Relaxed surfaces of Zn2MgBeO4 (Pmn21)

Miller indices refer to the conventional cell with roughly a = 6.2 Å, b = 5.3 Å, c = 5.0 Å. A slab's termination, or an adsorbate's site, needn't be the most stable one. Unless it was free, the lattice is the bulk crystal's, which may come from another functional.

A (110) slab (6 Be, 6 Mg, 24 O and 12 Zn atoms), relaxed in r2SCAN:
48
Lattice="4.98 0 0 0 8.1939 0 0 0 25.9141" pbc="T T F"
O 0.915 7.548 7.165
Be 2.374 7.395 7.52
O 3.043 6.012 7.614
Zn 4.9 6.072 7.68
O 0.554 2.421 8.135
O 3.059 0.432 8.322
Mg 0.04 0.588 8.354
Zn 2.383 2.229 8.425
Mg 2.515 5.264 9.314
O 0.553 5.426 9.434
Zn 0.029 3.539 9.585
O 3.044 3.428 9.771
O 0.527 8.029 10.221
Zn 2.503 8.176 10.24
Be 0.003 6.48 10.608
O 3.334 6.473 10.638
O 0.862 2.9 11.255
Be 2.493 2.896 11.275
Zn 0.033 1.169 11.581
O 3.03 1.338 11.557
O 0.542 5.939 12.102
Zn 2.515 5.834 12.29
O 3.048 3.942 12.455
Mg 0.042 4.068 12.564
Mg 2.532 0.643 13.35
O 0.558 0.769 13.459
Zn 0.025 7.071 13.624
O 3.032 6.966 13.812
Zn 2.523 3.542 14.333
O 0.54 3.373 14.357
Be 0.003 1.815 14.639
O 3.352 1.811 14.66
O 0.844 6.432 15.276
Be 2.493 6.425 15.306
Zn 0.013 4.729 15.674
O 3.017 4.876 15.693
O 0.554 1.283 16.143
Zn 2.519 1.172 16.329
O 3.042 7.479 16.48
Mg 0.025 7.641 16.6
Zn 4.873 2.482 17.489
Mg 2.53 4.123 17.56
O 0.569 4.279 17.592
O 3.044 2.29 17.779
Zn 2.41 6.832 18.234
O 0.553 6.893 18.3
Be 4.864 5.509 18.394
O 3.405 5.357 18.749

A (010) slab (4 Be, 4 Mg, 16 O and 8 Zn atoms), relaxed in r2SCAN:
32
Lattice="4.98 0 0 0 6.1864 0 0 0 23.7696" pbc="T T F"
O 3.034 0 7.221
Mg 4.925 0 7.419
O 3.394 3.093 7.567
Be 4.859 3.093 7.868
Zn 2.527 1.538 8.217
O 0.547 1.702 8.207
O 0.547 4.484 8.207
Zn 2.527 4.648 8.217
O 3.028 1.384 10.191
Zn 0.004 1.54 10.153
Zn 0.004 4.646 10.153
O 3.028 4.802 10.191
O 0.855 0 10.947
Be 2.503 0 10.937
Mg 2.531 3.093 11.039
O 0.557 3.093 11.22
O 3.047 0 12.549
Mg 0.041 0 12.731
Be 0.013 3.093 12.832
O 3.345 3.093 12.822
Zn 2.494 1.553 13.616
O 0.538 1.709 13.579
O 0.538 4.477 13.579
Zn 2.494 4.633 13.616
O 3.037 1.391 15.562
Zn 0.037 1.555 15.553
Zn 0.037 4.632 15.553
O 3.037 4.795 15.562
Be 2.369 0 15.901
O 0.904 0 16.203
Mg 2.435 3.093 16.35
O 0.544 3.093 16.549

A (100) slab (4 Be, 4 Mg, 16 O and 8 Zn atoms), relaxed in r2SCAN with the first 16 atoms held:
32
Lattice="4.98 0 0 0 5.373 0 0 0 25.3024" pbc="T T F"
O 3.032 0.648 10.253
Mg 0.029 0.808 10.253
O 0.841 4.411 10.253
Be 2.484 4.435 10.253
O 3.02 3.675 11.643
Zn 2.505 1.781 11.781
Zn 0.015 3.591 11.818
O 0.53 1.698 11.956
Be 4.974 0.938 13.346
O 3.331 0.962 13.346
Mg 2.519 4.565 13.346
O 0.542 4.725 13.346
O 0.53 1.698 14.737
Zn 2.505 1.781 14.912
Zn 0.015 3.591 14.874
O 3.02 3.675 15.049
O 3.385 0.965 7.155
O 0.563 4.755 7.173
Mg 2.462 4.689 7.26
Be 4.858 0.732 7.469
O 0.547 1.697 8.557
Zn 0.028 3.589 8.634
Zn 2.533 1.794 8.673
O 3.027 3.682 8.851
O 3.033 0.652 16.464
Mg 0.017 0.787 16.452
O 0.847 4.412 16.461
Be 2.492 4.442 16.483
Zn 2.386 1.9 17.813
Zn 4.896 3.444 17.841
O 3.044 3.669 17.798
O 0.546 1.699 18.081

A (210) slab (8 Be, 8 Mg, 32 O and 16 Zn atoms), relaxed in r2SCAN:
64
Lattice="4.98 0 0 0 12.3994 0 0 0 23.6195" pbc="T T F"
O 0.906 6.911 7.324
O 0.531 10.063 7.268
O 0.554 1.005 7.468
O 0.548 3.702 7.521
Mg 2.434 0.829 7.563
Zn 2.383 3.908 7.608
Zn 2.35 10.006 7.615
Be 2.342 6.93 7.723
Zn 0.039 5.434 8.139
O 3.049 8.287 8.118
Mg 0.021 8.409 8.097
Zn 0.041 11.688 8.135
Be 0.029 2.338 8.191
O 3.332 2.383 8.231
O 3.047 5.604 8.22
O 3.046 11.602 8.413
O 0.546 2.297 9.864
O 0.865 11.567 9.986
Be 2.488 11.586 10.036
Zn 2.512 2.297 10.068
O 0.558 5.645 10.141
O 0.537 8.359 10.079
Zn 2.497 8.52 10.077
Mg 2.53 5.492 10.164
O 3.047 0.558 10.8
Zn 0.047 3.894 10.849
O 3.037 10.236 10.83
Mg 0.044 0.682 10.861
Be 0.018 7.016 10.909
Zn 0.036 10.074 10.896
O 3.353 7.041 10.973
O 3.055 3.856 11.113
O 0.565 7.001 12.507
O 0.863 3.815 12.646
Zn 2.526 0.783 12.724
Be 2.508 3.84 12.71
O 0.547 0.62 12.789
Zn 2.537 6.962 12.771
Mg 2.534 10.174 12.758
O 0.557 10.298 12.82
Zn 0.007 2.336 13.542
O 3.027 2.497 13.54
O 3.048 5.211 13.478
Mg 0.04 5.364 13.455
Zn 0.022 8.56 13.552
O 3.355 11.689 13.634
Be 4.978 11.669 13.584
O 3.036 8.559 13.755
O 0.556 11.654 15.207
O 0.557 5.252 15.4
O 0.842 8.473 15.389
Be 2.519 8.518 15.429
Mg 2.511 2.447 15.523
O 0.559 2.569 15.501
Zn 2.529 5.422 15.481
Zn 2.531 11.567 15.485
Be 4.832 3.926 15.897
Zn 4.84 0.851 16.004
Zn 4.873 6.948 16.012
O 3.038 7.154 16.099
Mg 4.924 10.027 16.056
O 3.044 9.851 16.151
O 3.396 3.946 16.295
O 3.021 0.794 16.352

A (120) slab (10 Be, 10 Mg, 40 O and 20 Zn atoms), relaxed in r2SCAN:
80
Lattice="4.98 0 0 0 13.489 0 0 0 26.6838" pbc="T T F"
O 3.04 11.649 7.149
Mg 4.93 11.708 7.33
O 0.551 0.018 7.499
Zn 2.399 13.298 7.757
O 3.03 3.715 8.106
Zn 4.883 3.78 8.209
O 0.912 5.337 8.196
Be 2.374 5.059 8.486
Zn 2.532 10.592 8.685
O 3.407 8.915 8.764
O 0.553 10.464 8.751
Be 4.876 9.066 9.043
Zn 0.026 0.754 9.19
O 3.044 0.611 9.387
Mg 2.512 2.488 9.51
O 3.056 5.94 9.644
O 0.543 2.596 9.658
Mg 0.041 6.099 9.73
Zn 2.52 7.797 10.006
O 0.564 7.986 9.968
O 3.029 11.543 10.439
Zn 0.016 11.412 10.471
O 0.862 13.138 10.612
Be 2.5 13.112 10.635
O 3.331 3.225 11.144
Be 4.975 3.235 11.115
O 0.525 4.832 11.242
Zn 2.506 4.982 11.304
Zn 0.006 8.547 11.804
O 3.022 8.396 11.866
Mg 2.531 10.329 11.918
O 3.048 0.26 12.086
O 0.555 10.412 12.095
Mg 0.041 0.352 12.223
O 0.542 2.268 12.367
Zn 2.514 2.112 12.515
Zn 0.023 5.669 12.952
O 3.026 5.853 12.978
O 0.85 7.43 13.131
Be 2.494 7.431 13.122
Be 0.004 11.036 13.562
O 3.34 11.037 13.553
O 0.536 12.613 13.706
Zn 2.513 12.798 13.732
Zn 0.024 2.866 14.169
O 3.032 2.709 14.317
Mg 2.531 4.626 14.461
O 0.558 4.717 14.597
O 3.045 8.055 14.589
Mg 0.041 8.138 14.765
O 0.532 10.07 14.818
Zn 2.496 9.919 14.88
O 3.015 0.145 15.442
Zn 0.016 13.484 15.38
O 0.841 1.752 15.54
Be 2.485 1.742 15.569
Be 0.01 5.354 16.048
O 3.352 5.329 16.072
O 0.539 6.923 16.245
Zn 2.506 7.054 16.213
O 3.054 10.481 16.716
Zn 0.03 10.669 16.678
O 3.033 2.381 17.026
Mg 2.531 12.368 16.953
O 0.566 12.526 17.04
Mg 0.022 2.489 17.174
O 0.554 4.367 17.297
Zn 2.516 4.223 17.493
Be 2.386 9.401 17.641
O 3.043 8.002 17.933
O 0.917 9.551 17.919
Zn 0.042 7.875 17.999
Be 4.864 13.407 18.198
Zn 2.393 1.197 18.474
O 3.402 13.129 18.488
O 0.54 1.262 18.578
Zn 4.889 5.169 18.926
O 3.041 4.96 19.185
Mg 2.44 6.759 19.354
O 0.55 6.817 19.535

A (230) slab (14 Be, 14 Mg, 56 O and 28 Zn atoms), relaxed in r2SCAN:
112
Lattice="4.98 0 0 0 21.4456 0 0 0 24.0476" pbc="T T F"
O 3.025 18.945 7.202
O 0.911 4.873 7.29
O 0.541 20.853 7.264
O 3.033 3.264 7.42
O 3.416 8.614 7.423
Mg 4.931 19.033 7.359
Zn 4.888 3.33 7.514
O 0.589 10.13 7.466
Zn 2.45 10.204 7.526
Zn 2.391 20.689 7.548
Be 2.375 4.647 7.61
O 3.038 13.787 7.591
Mg 2.435 15.596 7.591
O 0.546 15.863 7.58
Be 4.895 8.778 7.727
Zn 4.875 14.086 7.671
O 3.055 5.695 8.631
Mg 0.045 5.839 8.706
O 0.554 7.735 8.744
Zn 0.028 0.395 8.833
Zn 2.527 7.588 8.782
Mg 2.514 2.178 8.939
Zn 0.024 11.247 8.937
O 0.861 12.995 8.916
Be 2.512 12.966 8.89
O 3.036 0.284 9.044
O 3.037 11.389 8.952
Be 0.009 16.546 8.986
O 3.337 16.522 9.025
O 0.533 18.107 8.985
Zn 2.505 18.281 8.967
O 0.539 2.294 9.07
O 3.057 13.712 10.347
Be 4.976 3.137 10.432
O 0.531 4.738 10.352
Zn 2.514 4.908 10.383
O 0.544 15.709 10.362
O 0.854 20.96 10.407
Be 2.488 20.951 10.446
O 3.331 3.138 10.462
Zn 0.02 8.554 10.489
Mg 0.053 13.791 10.515
Zn 2.52 15.591 10.546
Zn 0.019 19.21 10.528
O 3.022 19.37 10.523
O 3.027 8.413 10.569
Mg 2.533 10.346 10.569
O 0.553 10.441 10.716
O 3.042 0.336 11.781
O 0.543 2.345 11.801
Mg 0.035 0.429 11.903
Zn 0.041 5.793 11.942
O 3.044 5.995 11.926
O 0.858 7.566 11.928
Be 2.503 7.58 11.924
Zn 2.516 2.224 11.979
Be 0.013 11.189 12.124
O 3.348 11.203 12.12
O 0.554 12.773 12.121
Zn 2.531 12.975 12.105
Zn 0.026 16.545 12.069
Mg 2.525 18.34 12.145
O 3.033 16.424 12.246
O 0.552 18.433 12.267
O 3.043 8.328 13.331
Zn 0.031 3.178 13.501
Mg 2.543 4.978 13.533
Mg 0.043 8.423 13.478
O 0.537 10.355 13.478
O 0.532 20.844 13.525
Zn 2.509 21.005 13.52
Zn 2.51 10.215 13.559
O 0.841 15.631 13.586
Be 2.486 15.632 13.615
O 3.344 19.254 13.641
Be 4.978 19.263 13.601
O 3.034 3.06 13.686
O 0.567 5.056 13.7
Zn 0.024 13.861 13.665
O 3.021 14.031 13.696
O 0.847 2.247 15.022
O 3.029 16.475 14.977
O 0.546 18.485 15.003
Zn 0.015 0.488 15.081
O 3.023 0.662 15.063
Be 2.499 2.223 15.062
O 3.351 5.774 15.132
O 0.547 7.379 15.096
Zn 2.514 7.522 15.111
Mg 0.024 16.591 15.109
Be 0.022 5.803 15.157
Zn 2.518 18.374 15.214
O 3.044 11.034 15.304
Zn 0.037 11.181 15.266
Mg 2.534 12.93 15.341
O 0.565 13.074 15.417
Be 2.405 9.99 16.32
Zn 2.386 4.683 16.377
Be 4.865 14.122 16.438
O 3.036 2.905 16.467
Mg 4.925 3.173 16.456
O 0.548 4.982 16.456
Zn 4.94 8.564 16.521
Zn 2.398 15.438 16.533
Zn 4.881 19.526 16.499
O 3.079 8.639 16.582
O 0.926 10.155 16.625
O 0.543 15.505 16.627
Mg 2.441 21.181 16.689
O 3.401 13.896 16.757
O 3.031 19.361 16.784
O 0.535 21.27 16.846
